Relaxed structures from a DFT study of InMe3 adsorbed on α-cristobalite SiO2(101) with 2.4 OSiMe3 and 2.4 OH per nm²

They can include metastable forms and reference structures, such as a clean host or a free molecule. Learned potentials proposed many of the starting structures, and made any amorphous part.

A slab (C15H57InO64Si36), relaxed in r2SCAN+rVV10 with the first 40 atoms held:
173
Lattice="12.8567 0 0 -2.0524 12.6918 0 0 0 33" pbc="T T F"
H 7.08 2.814 5
H 3.353 5.987 5
H -0.375 9.16 5
H 8.755 12.333 5
H 1.73 0.184 5.474
H 10.859 3.357 5.474
H 7.132 6.53 5.474
H 3.405 9.703 5.474
O 5.86 1.102 6.332
O 2.133 4.275 6.332
O 11.262 7.448 6.332
O 7.535 10.621 6.332
Si 6.589 2.542 6.355
Si 2.862 5.715 6.355
Si -0.866 8.888 6.355
Si 8.264 12.061 6.355
Si 2.254 0.294 6.843
O 9.267 0.518 6.773
Si 11.383 3.467 6.843
O 5.539 3.691 6.773
Si 7.656 6.64 6.843
O 1.812 6.864 6.773
Si 3.929 9.813 6.843
O 10.941 10.037 6.773
O 0 2.816 6.898
O 9.129 5.989 6.898
O 5.402 9.162 6.898
O 1.675 12.335 6.898
Si 5.232 0.017 7.345
O 2.383 1.84 7.29
Si 1.505 3.19 7.345
O 11.512 5.013 7.29
Si 10.634 6.363 7.345
O 7.785 8.186 7.29
Si 6.907 9.536 7.345
O 4.058 11.358 7.29
O 7.806 2.577 7.414
O 4.078 5.75 7.414
O 0.351 8.923 7.414
O 9.48 12.096 7.414
Si 9.104 1.722 7.835
Si 5.378 4.894 7.84
Si 1.647 8.067 7.835
O 10.412 2.668 7.865
O 6.682 5.845 7.864
O 2.955 9.015 7.865
Si 10.779 11.235 7.853
O -0.775 12.192 7.865
O 10.688 6.999 8.828
O 6.947 10.159 8.843
O 5.253 0.614 8.853
O 1.513 3.791 8.862
O 8.89 1.12 9.311
O 5.191 4.283 9.317
O 1.417 7.451 9.302
O 10.599 10.642 9.345
O 9.774 4.96 10.189
O 5.949 8.156 10.179
O 0.621 1.804 10.302
Si 10.344 6.469 10.312
Si 6.572 9.639 10.328
O 2.2 11.34 10.266
Si 4.901 0.126 10.358
Si 1.218 3.311 10.38
O 3.689 6.891 10.531
O 11.147 0.601 10.593
O 7.46 3.798 10.614
Si 9.624 1.123 10.743
Si 5.937 4.301 10.749
Si 2.192 7.457 10.714
O -0.069 10.096 10.761
Si -1.598 10.604 10.823
O 3.814 1.109 11.039
O 9.2 7.397 10.968
O 5.47 10.603 11.014
O 0.11 4.239 11.128
Si 12.6 0.834 11.246
Si 8.937 4.035 11.227
O 11.669 6.525 11.226
Si 5.136 7.186 11.189
O 6.227 0.159 11.274
O 2.553 3.373 11.28
O 2.248 8.95 11.328
O 7.864 9.634 11.282
Si 1.437 10.35 11.3
O 9.68 2.608 11.381
O 5.938 5.797 11.371
O -1.593 12.102 11.468
O 8.82 0.128 11.707
O 5.149 3.294 11.72
O 1.405 6.476 11.712
O 10.424 9.591 11.754
Si 3.763 2.483 11.889
Si 0.015 5.677 11.889
Si 9.057 8.732 11.885
Si 5.398 11.978 11.872
O 12.483 1.534 12.735
O 8.93 4.686 12.708
O 5.007 7.836 12.666
H 4.676 8.737 12.744
H 12.192 2.456 12.754
H 8.599 5.583 12.816
O 1.495 10.908 12.813
H 8.566 11.777 12.949
H -0.106 8.579 13.232
H 0.862 11.544 13.163
O 8.759 8.235 13.377
O 5.195 11.636 13.425
H 6.401 1.987 13.53
O 3.552 2.178 13.453
O -0.224 5.494 13.468
H 3.982 5.285 13.646
H 8.132 1.78 13.812
H 9.605 10.65 13.833
H 11.147 8.234 13.875
C 8.923 11.491 13.938
C -0.651 8.252 14.121
H 5.445 4.439 14.152
H 2.368 7.158 14.208
H 1.939 0.358 14.26
C 7.141 1.658 14.262
H 1.124 3.859 14.411
C 4.427 4.698 14.453
H 8.059 11.177 14.519
H 7.24 5.784 14.632
H 6.363 9.715 14.595
Si -0.002 6.613 14.704
H -0.64 11.402 14.717
In 12.13 0.399 14.84
Si 3.48 3.138 14.822
H 2.389 12.513 14.788
Si 4.88 12.567 14.78
Si 8.196 8.045 14.932
H 5.738 8.09 14.877
H -0.493 9.014 14.89
C -0.688 12.462 14.982
H 7.104 2.342 15.113
H 11.416 3.022 15.132
H 8.936 5.639 15.104
C 1.798 6.879 15.097
C 1.685 3.378 15.212
C 6.513 8.799 15.166
H 3.102 10.958 15.199
H 4.492 5.347 15.33
C 8.025 6.219 15.256
H 1.24 2.398 15.4
C 3.193 12.037 15.35
H 2.281 6.019 15.554
C 11.25 2.154 15.775
H 1.866 7.713 15.802
H 10.175 2.039 15.916
H 7.115 12.516 15.882
H 10.884 5.843 16.003
H 9.557 9.847 15.992
H -0.222 12.59 15.96
H 1.554 3.968 16.121
H 10.367 8.284 16.136
H 5.268 2.058 16.22
C -0.904 5.955 16.188
C 9.398 8.78 16.153
H 6.379 9.034 16.226
C 6.094 12.252 16.155
C 4.216 2.314 16.317
H 7.713 6.077 16.296
H 3.039 12.245 16.41
H -0.52 4.975 16.478
H 6.082 11.223 16.511
H 3.664 1.415 16.593
H 11.71 2.368 16.741
H 7.856 0.202 16.994
H -0.78 6.629 17.04
H 4.122 3.024 17.146
H 8.981 8.653 17.157

A slab (C15H57InO64Si36), relaxed in r2SCAN+rVV10 with the first 40 atoms held:
173
Lattice="12.8567 0 0 -2.0524 12.6918 0 0 0 33" pbc="T T F"
H 7.08 2.814 5
H 3.353 5.987 5
H -0.375 9.16 5
H 8.755 12.333 5
H 1.73 0.184 5.474
H 10.859 3.357 5.474
H 7.132 6.53 5.474
H 3.405 9.703 5.474
O 5.86 1.102 6.332
O 2.133 4.275 6.332
O 11.262 7.448 6.332
O 7.535 10.621 6.332
Si 6.589 2.542 6.355
Si 2.862 5.715 6.355
Si -0.866 8.888 6.355
Si 8.264 12.061 6.355
Si 2.254 0.294 6.843
O 9.267 0.518 6.773
Si 11.383 3.467 6.843
O 5.539 3.691 6.773
Si 7.656 6.64 6.843
O 1.812 6.864 6.773
Si 3.929 9.813 6.843
O 10.941 10.037 6.773
O 0 2.816 6.898
O 9.129 5.989 6.898
O 5.402 9.162 6.898
O 1.675 12.335 6.898
Si 5.232 0.017 7.345
O 2.383 1.84 7.29
Si 1.505 3.19 7.345
O 11.512 5.013 7.29
Si 10.634 6.363 7.345
O 7.785 8.186 7.29
Si 6.907 9.536 7.345
O 4.058 11.358 7.29
O 7.806 2.577 7.414
O 4.078 5.75 7.414
O 0.351 8.923 7.414
O 9.48 12.096 7.414
Si 9.102 1.723 7.837
Si 1.647 8.065 7.835
Si 10.78 11.237 7.848
O 10.412 2.669 7.866
Si 5.376 4.889 7.854
O 6.681 5.844 7.865
O 2.954 9.015 7.868
O -0.774 12.192 7.865
O 5.258 0.655 8.829
O 1.561 3.809 8.84
O 10.68 6.975 8.841
O 6.918 10.17 8.845
O 8.864 1.146 9.32
O 5.189 4.298 9.346
O 1.418 7.436 9.3
O 10.603 10.63 9.333
O 0.487 1.884 10.242
O 9.579 5.05 10.241
O 5.855 8.242 10.216
O 2.124 11.446 10.24
Si 4.834 0.23 10.329
Si 1.119 3.368 10.328
Si 10.241 6.524 10.326
Si 6.506 9.718 10.343
O 11.087 0.599 10.612
O 3.632 6.879 10.652
Si 2.138 7.481 10.739
Si 9.591 1.176 10.756
O 7.342 3.751 10.799
Si 5.838 4.34 10.83
O -0.076 10.114 10.78
Si -1.587 10.676 10.808
O 3.758 1.272 10.919
O -0.001 4.395 10.88
O 9.133 7.548 10.897
O 5.413 10.709 11.017
Si 12.548 0.89 11.243
Si 5.098 7.237 11.236
O 6.144 0.262 11.27
Si 8.845 4.069 11.306
O 11.51 6.576 11.324
O 2.256 9.005 11.271
O 7.794 9.745 11.317
Si 1.438 10.405 11.27
O 9.659 2.673 11.377
O 2.359 3.433 11.352
O 5.935 5.866 11.378
O -1.566 12.188 11.38
O 8.752 0.226 11.744
O 4.932 3.461 11.829
Si -0.087 5.699 11.831
O 1.26 6.598 11.761
Si 9.036 8.855 11.842
O 10.389 9.734 11.777
Si 3.596 2.546 11.907
Si 5.316 12.091 11.864
O 12.44 1.512 12.736
O 5.026 7.911 12.712
H 12.075 2.396 12.84
O 8.892 4.712 12.798
H 4.574 8.758 12.777
O 1.504 11.044 12.752
H 8.481 5.572 12.928
H 7.42 2.224 13.328
O 3.327 2.088 13.411
O -0.278 5.23 13.358
O 8.803 8.363 13.358
O 5.087 11.818 13.437
H 1.856 10.492 13.463
H 0.093 8.258 13.79
H 5.772 1.919 13.871
H 2.552 8.54 13.937
H 11.226 7.938 13.958
C 6.817 1.885 14.175
H 9.416 11.319 14.199
H 9.79 0.522 14.327
H 3.614 9.898 14.431
H 6.411 10.177 14.361
H -0.258 12.225 14.355
H 0.901 3.405 14.488
H 4.566 5.354 14.481
C -0.665 7.828 14.453
H 6.105 6.192 14.582
Si 7.362 0.194 14.715
H 2.182 6.205 14.736
Si -0.261 6.045 14.808
H 6.303 8.47 14.751
C 2.999 9.063 14.783
H 10.735 10.293 14.754
Si 2.713 1.751 14.911
Si 8.608 9.062 14.855
C 9.696 10.569 14.943
H 0.251 1.854 15.007
H 6.957 2.617 14.975
C 6.789 9.41 15.035
H 1.331 12.041 15.092
C 0.407 12.615 15.128
C 9.159 0.291 15.189
C 1.058 2.569 15.168
C 5.224 5.902 15.157
H 10.379 5.173 15.428
H -0.673 8.429 15.366
H 2.213 9.459 15.431
C 1.463 6.01 15.536
H 7.476 12.065 15.644
H 9.29 1.098 15.916
C 11.369 5.164 15.887
In 4.264 7.69 15.931
H 9.648 11.046 15.925
H 3.258 12.169 15.93
H 11.674 4.122 15.998
H 1.728 5.067 16.011
H 5.535 5.243 15.967
H 8.471 6.886 16.014
H 4.886 1.95 16.127
H 4.032 3.489 16.074
H 6.528 9.675 16.063
C 4.326 12.212 16.144
H -0.065 12.447 16.101
C 3.901 2.411 16.184
H 0.984 2.94 16.194
H 10.092 7.564 16.19
C 9.033 7.812 16.162
H 1.541 6.809 16.282
H 4.655 11.201 16.4
H 11.292 5.602 16.884
H 6.515 0.146 17.03
H 8.757 8.207 17.144
H 3.501 2.222 17.185
C 4.489 8.211 18.033
H 4.231 9.255 18.216
H 5.513 8.035 18.367
H 3.833 7.586 18.643

A slab (C15H57InO64Si36), relaxed in r2SCAN+rVV10 with the first 40 atoms held:
173
Lattice="12.8567 0 0 -2.0524 12.6918 0 0 0 33" pbc="T T F"
H 7.08 2.814 5
H 3.353 5.987 5
H -0.375 9.16 5
H 8.755 12.333 5
H 1.73 0.184 5.474
H 10.859 3.357 5.474
H 7.132 6.53 5.474
H 3.405 9.703 5.474
O 5.86 1.102 6.332
O 2.133 4.275 6.332
O 11.262 7.448 6.332
O 7.535 10.621 6.332
Si 6.589 2.542 6.355
Si 2.862 5.715 6.355
Si -0.866 8.888 6.355
Si 8.264 12.061 6.355
Si 2.254 0.294 6.843
O 9.267 0.518 6.773
Si 11.383 3.467 6.843
O 5.539 3.691 6.773
Si 7.656 6.64 6.843
O 1.812 6.864 6.773
Si 3.929 9.813 6.843
O 10.941 10.037 6.773
O 0 2.816 6.898
O 9.129 5.989 6.898
O 5.402 9.162 6.898
O 1.675 12.335 6.898
Si 5.232 0.017 7.345
O 2.383 1.84 7.29
Si 1.505 3.19 7.345
O 11.512 5.013 7.29
Si 10.634 6.363 7.345
O 7.785 8.186 7.29
Si 6.907 9.536 7.345
O 4.058 11.358 7.29
O 7.806 2.577 7.414
O 4.078 5.75 7.414
O 0.351 8.923 7.414
O 9.48 12.096 7.414
Si 9.105 1.723 7.836
Si 5.378 4.894 7.839
Si 1.647 8.066 7.834
O 10.412 2.67 7.865
O 6.683 5.845 7.864
O 2.955 9.013 7.865
Si 10.779 11.235 7.854
O -0.775 12.193 7.866
O 5.255 0.62 8.849
O 10.684 6.998 8.829
O 6.945 10.156 8.844
O 1.516 3.791 8.862
O 8.893 1.124 9.312
O 5.183 4.288 9.317
O 1.415 7.441 9.297
O 10.603 10.642 9.349
O 9.751 4.986 10.215
O 5.932 8.161 10.185
O 2.148 11.351 10.223
Si 4.858 0.131 10.341
O 0.564 1.838 10.309
Si 10.331 6.492 10.319
Si 6.55 9.648 10.328
Si 1.195 3.331 10.381
O 3.68 6.879 10.542
O 11.115 0.59 10.649
O 7.444 3.798 10.62
Si 2.188 7.464 10.71
Si 9.595 1.13 10.76
Si 5.921 4.304 10.751
O -0.089 10.082 10.802
Si -1.606 10.626 10.834
O 3.77 1.131 10.992
O 9.197 7.443 10.959
O 5.439 10.615 10.991
O 0.094 4.283 11.105
Si 8.917 4.045 11.239
O 11.649 6.559 11.24
Si 5.126 7.187 11.197
O 6.157 0.147 11.293
Si 12.577 0.853 11.268
O 2.517 3.382 11.303
O 2.261 8.968 11.291
O 7.83 9.65 11.3
Si 1.432 10.358 11.286
O 9.666 2.621 11.386
O 5.93 5.799 11.378
O -1.584 12.133 11.453
O 8.743 0.16 11.705
O 5.124 3.297 11.716
O 1.387 6.514 11.727
O 10.387 9.658 11.788
Si 3.739 2.482 11.877
Si 0 5.706 11.888
Si 9.041 8.764 11.891
Si 5.344 11.976 11.868
O 8.893 4.686 12.726
O 4.996 7.84 12.674
H 4.671 8.743 12.749
O 12.485 1.539 12.769
H 12.196 2.46 12.8
H 8.545 5.576 12.837
O 1.548 10.941 12.783
H 8.979 11.43 12.955
H 0.848 11.435 13.226
H -0.064 8.588 13.286
O 3.553 2.147 13.439
O 8.763 8.264 13.383
O 5.142 11.607 13.417
H 6.447 1.949 13.546
O -0.238 5.496 13.465
H 4.039 5.253 13.672
H 7.693 12.284 13.798
H 8.155 1.729 13.938
H 11.175 8.246 13.895
C 8.628 11.751 13.934
H 1.915 0.216 14.132
H 5.473 4.373 14.202
H 2.384 7.101 14.218
C -0.627 8.248 14.159
C 7.137 1.605 14.321
H 1.136 3.862 14.337
H -0.769 11.24 14.341
C 4.453 4.648 14.482
H 8.426 10.864 14.529
H 7.261 5.814 14.727
Si 0.005 6.592 14.716
H 6.43 9.773 14.673
H 2.326 12.542 14.739
Si 3.468 3.101 14.809
C -0.707 12.237 14.783
Si 4.815 12.508 14.79
In 12.165 0.325 14.866
H 5.791 8.136 14.85
Si 8.242 8.074 14.95
H -0.475 8.989 14.948
C 1.664 3.349 15.139
H 8.983 5.671 15.096
C 1.809 6.831 15.107
H 2.976 10.953 15.129
H 7.044 2.276 15.178
C 6.562 8.825 15.196
H 1.216 2.36 15.265
C 8.083 6.253 15.3
C 3.098 12.025 15.308
H 11.344 2.875 15.397
H 4.507 5.284 15.369
H 2.278 5.964 15.565
H 9.884 9.782 15.744
H -0.19 12.164 15.74
H 1.891 7.665 15.812
C 11.446 2.002 16.047
H 10.892 5.823 16.022
H 7.014 12.149 15.958
H 1.491 3.895 16.068
C 9.494 8.832 16.111
C -0.892 5.919 16.196
C 5.955 12.107 16.209
H 5.187 1.981 16.266
C 4.138 2.261 16.326
H 10.342 8.167 16.276
H 6.406 9.002 16.264
H 7.837 6.119 16.358
H 2.933 12.215 16.369
H 10.46 1.772 16.456
H -0.518 4.929 16.462
H 3.557 1.375 16.584
H 5.739 11.13 16.642
H 12.115 2.267 16.865
H 7.819 0.164 16.985
H 4.031 2.975 17.149
H -0.749 6.574 17.06
H 9.023 9.014 17.081

A slab (C15H57InO64Si36), relaxed in r2SCAN+rVV10 with the first 40 atoms held:
173
Lattice="12.8567 0 0 -2.0524 12.6918 0 0 0 33" pbc="T T F"
H 7.08 2.814 5
H 3.353 5.987 5
H -0.375 9.16 5
H 8.755 12.333 5
H 1.73 0.184 5.474
H 10.859 3.357 5.474
H 7.132 6.53 5.474
H 3.405 9.703 5.474
O 5.86 1.102 6.332
O 2.133 4.275 6.332
O 11.262 7.448 6.332
O 7.535 10.621 6.332
Si 6.589 2.542 6.355
Si 2.862 5.715 6.355
Si -0.866 8.888 6.355
Si 8.264 12.061 6.355
Si 2.254 0.294 6.843
O 9.267 0.518 6.773
Si 11.383 3.467 6.843
O 5.539 3.691 6.773
Si 7.656 6.64 6.843
O 1.812 6.864 6.773
Si 3.929 9.813 6.843
O 10.941 10.037 6.773
O 0 2.816 6.898
O 9.129 5.989 6.898
O 5.402 9.162 6.898
O 1.675 12.335 6.898
Si 5.232 0.017 7.345
O 2.383 1.84 7.29
Si 1.505 3.19 7.345
O 11.512 5.013 7.29
Si 10.634 6.363 7.345
O 7.785 8.186 7.29
Si 6.907 9.536 7.345
O 4.058 11.358 7.29
O 7.806 2.577 7.414
O 4.078 5.75 7.414
O 0.351 8.923 7.414
O 9.48 12.096 7.414
Si 9.104 1.722 7.835
Si 5.378 4.894 7.84
Si 1.647 8.067 7.834
O 10.413 2.668 7.865
O 6.682 5.845 7.864
O 2.955 9.015 7.865
Si 10.779 11.235 7.853
O -0.775 12.192 7.865
O 10.687 6.999 8.828
O 6.948 10.158 8.843
O 5.255 0.614 8.854
O 1.513 3.792 8.862
O 8.889 1.12 9.311
O 5.19 4.283 9.317
O 1.416 7.452 9.302
O 10.598 10.641 9.345
O 9.771 4.961 10.189
O 5.95 8.155 10.181
O 0.617 1.804 10.298
Si 10.343 6.469 10.312
Si 6.572 9.639 10.328
O 2.201 11.338 10.264
Si 4.9 0.124 10.357
Si 1.216 3.31 10.379
O 3.689 6.893 10.528
O 11.145 0.6 10.595
O 7.458 3.798 10.617
Si 9.623 1.123 10.744
Si 2.191 7.457 10.713
Si 5.934 4.301 10.75
O -0.07 10.097 10.76
Si -1.599 10.604 10.822
O 3.812 1.108 11.035
O 9.2 7.397 10.969
O 5.47 10.603 11.011
O 0.108 4.237 11.127
Si 12.599 0.834 11.245
Si 8.935 4.035 11.227
O 11.668 6.524 11.225
Si 5.135 7.186 11.189
O 6.223 0.157 11.277
O 2.549 3.37 11.281
O 2.245 8.949 11.331
O 7.864 9.634 11.284
Si 1.436 10.351 11.299
O 9.678 2.608 11.381
O 5.934 5.796 11.373
O -1.593 12.102 11.467
O 8.816 0.13 11.709
O 5.145 3.294 11.721
O 1.405 6.473 11.709
O 10.424 9.591 11.755
Si 3.761 2.48 11.888
Si 0.014 5.676 11.888
Si 9.057 8.732 11.886
Si 5.396 11.976 11.872
O 12.485 1.534 12.734
O 8.929 4.685 12.708
O 5.003 7.836 12.667
H 4.673 8.738 12.744
H 12.195 2.456 12.754
H 8.599 5.582 12.819
O 1.493 10.915 12.811
H 8.568 11.78 12.943
H -0.099 8.581 13.227
H 0.853 11.544 13.158
O 8.762 8.235 13.378
O 5.195 11.63 13.424
O 3.549 2.17 13.451
O -0.224 5.495 13.468
H 6.354 1.968 13.551
H 4.024 5.272 13.682
H 8.091 1.783 13.806
H 9.602 10.651 13.83
H 11.156 8.237 13.876
C 8.921 11.493 13.933
C -0.64 8.255 14.118
H 5.471 4.4 14.191
H 2.376 7.158 14.188
H 1.945 0.356 14.276
C 7.109 1.647 14.271
H 1.138 3.869 14.404
C 4.453 4.67 14.485
H 8.055 11.18 14.511
H 7.259 5.777 14.646
H 6.362 9.703 14.596
Si 0.009 6.615 14.7
H -0.646 11.398 14.709
In 12.129 0.399 14.837
Si 3.482 3.118 14.829
H 2.393 12.441 14.813
Si 4.881 12.551 14.786
Si 8.203 8.044 14.934
H 5.745 8.075 14.877
H -0.479 9.017 14.885
C -0.691 12.454 14.986
H 7.075 2.327 15.124
H 11.442 3.028 15.132
H 8.959 5.644 15.105
C 1.813 6.877 15.08
C 1.688 3.379 15.207
C 6.515 8.788 15.168
H 3.143 10.907 15.233
C 8.046 6.218 15.264
H 1.229 2.405 15.39
H 4.519 5.306 15.371
C 3.211 11.989 15.374
H 2.298 6.014 15.531
C 11.253 2.158 15.766
H 1.888 7.709 15.788
H 10.175 2.055 15.886
H 7.127 12.558 15.864
H 10.901 5.855 16.013
H 9.55 9.859 15.992
H -0.234 12.568 15.97
H 1.558 3.969 16.117
H 10.376 8.304 16.132
C 6.118 12.257 16.145
H 5.246 2.01 16.235
C -0.886 5.965 16.192
C 9.402 8.79 16.152
H 6.377 9.022 16.227
C 4.192 2.266 16.32
H 7.743 6.076 16.306
H 3.06 12.204 16.433
H -0.503 4.985 16.483
H 6.145 11.224 16.49
H 3.635 1.363 16.57
H 11.697 2.36 16.742
H 7.868 0.188 16.994
H -0.755 6.643 17.04
H 4.086 2.961 17.16
H 8.99 8.657 17.157

The free adsorbate (C3H9In), relaxed in r2SCAN+rVV10:
13
C3H9In
In -0.006 -0.027 0.013
C -0.832 1.795 0.853
H -0.694 2.614 0.143
H -0.319 2.068 1.775
H -1.899 1.698 1.052
C -1.308 -1.46 -0.964
H -1.501 -1.13 -1.987
H -2.268 -1.527 -0.452
H -0.855 -2.449 -1.007
C 2.134 -0.363 0.128
H 2.654 0.365 -0.498
H 2.485 -0.223 1.151
H 2.407 -1.363 -0.206
